Relaxed crystal structures

Y3WO7 (Cmcm), relaxed in r2SCAN+U+rVV10:
{"group": "Cmcm", "cell": {"a": 7.384, "b": 10.435, "c": 7.4}, "sites": [["Y", "4a", 0, 0, 0], ["Y", "8g", 0.2332, 0.266, 0.25], ["W", "4b", 0, 0.5, 0], ["O", "4c", 0, 0.1357, 0.25], ["O", "4c", 0, 0.426, 0.25], ["O", "4c", 0, 0.8687, 0.25], ["O", "16h", 0.1986, 0.3773, 0.5286]]}

Mg2VWO6 (P1), relaxed in r2SCAN+U+rVV10:
{"group": "P1", "cell": {"a": 5.083, "b": 5.116, "c": 5.448, "alpha": 62.47, "beta": 62.36, "gamma": 60.81}, "sites": [["Mg", "1a", 0, 0, 0], ["Mg", "1a", 0.4944, 0.51, 0.5013], ["V", "1a", 0.7065, 0.7072, 0.8774], ["W", "1a", 0.2051, 0.2075, 0.3814], ["O", "1a", 0.09, 0.8213, 0.6691], ["O", "1a", 0.3182, 0.5935, 0.1675], ["O", "1a", 0.4152, 0.1022, 0.656], ["O", "1a", 0.5881, 0.9255, 0.1707], ["O", "1a", 0.8157, 0.4281, 0.6692], ["O", "1a", 0.9426, 0.3133, 0.1709]]}

Mg2NiWO6 (R3), relaxed in r2SCAN+U+rVV10:
{"group": "R3", "cell": {"a": 5.103, "c": 13.754}, "sites": [["W", "3a", 0, 0, 0], ["Ni", "3a", 0, 0, 0.5042], ["Mg", "3a", 0, 0, 0.2945], ["Mg", "3a", 0, 0, 0.7959], ["O", "9b", 0.0323, 0.3349, 0.0678], ["O", "9b", 0.6319, 0.9551, 0.5737]]}

Ca2TiWO6 (P21/c), relaxed in r2SCAN+U+rVV10:
{"group": "P2_1/c", "cell": {"a": 5.413, "b": 5.555, "c": 9.409, "beta": 125.4}, "sites": [["Ca", "4e", 0.2628, 0.0493, 0.7489], ["Ti", "2a", 0, 0, 0], ["W", "2d", 0.5, 0, 0.5], ["O", "4e", 0.1586, 0.0254, 0.2478], ["O", "4e", 0.2439, 0.7158, 0.0483], ["O", "4e", 0.3406, 0.206, 0.046]]}

Gd2W4O15 (P21/c), relaxed in r2SCAN+U+rVV10:
{"group": "P2_1/c", "cell": {"a": 6.719, "b": 9.74, "c": 10.645, "beta": 106.02}, "sites": [["Gd", "4e", 0.2853, 0.0224, 0.7215], ["W", "4e", 0.1147, 0.1002, 0.1536], ["W", "4e", 0.4188, 0.7467, 0.9882], ["O", "2a", 0, 0, 0], ["O", "4e", 0.0653, 0.0335, 0.2963], ["O", "4e", 0.106, 0.2195, 0.6426], ["O", "4e", 0.243, 0.6318, 0.3858], ["O", "4e", 0.2826, 0.6584, 0.0836], ["O", "4e", 0.3799, 0.0644, 0.1757], ["O", "4e", 0.3716, 0.1673, 0.9021], ["O", "4e", 0.4876, 0.1276, 0.607]]}

Gd2W4O15 (P-1), relaxed in r2SCAN+U+rVV10:
{"group": "P-1", "cell": {"a": 7.768, "b": 6.893, "c": 11.265, "alpha": 90.66, "beta": 93.4, "gamma": 90.3}, "sites": [["Gd", "2i", 0.6979, 0.1781, 0.0995], ["Gd", "2i", 0.3612, 0.3641, 0.3644], ["W", "2i", 0.1774, 0.2852, 0.0479], ["W", "2i", 0.5797, 0.6588, 0.1915], ["W", "2i", 0.3447, 0.8927, 0.4264], ["W", "2i", 0.8652, 0.3881, 0.4011], ["O", "2i", 0.3075, 1.0434, 0.3021], ["O", "2i", 0.1893, 0.4081, 0.1853], ["O", "2i", 0.3205, 0.086, 0.0492], ["O", "2i", 0.962, 0.2043, 0.0212], ["O", "2i", 0.5452, 0.3824, 0.2096], ["O", "2i", 0.6752, 0.8958, 0.198], ["O", "2i", 0.7654, 0.5611, 0.0768], ["O", "2i", 0.4318, 0.6881, 0.0697], ["O", "2i", 0.424, 0.6901, 0.3147], ["O", "2i", 0.6067, 0.886, 0.476], ["O", "2i", 0.1304, 0.8374, 0.4675], ["O", "2i", 0.867, 0.2204, 0.284], ["O", "2i", 0.7901, 0.595, 0.3221], ["O", "2i", 0.1006, 0.43, 0.4334], ["O", "2i", 0.6325, 0.3634, 0.4657]]}
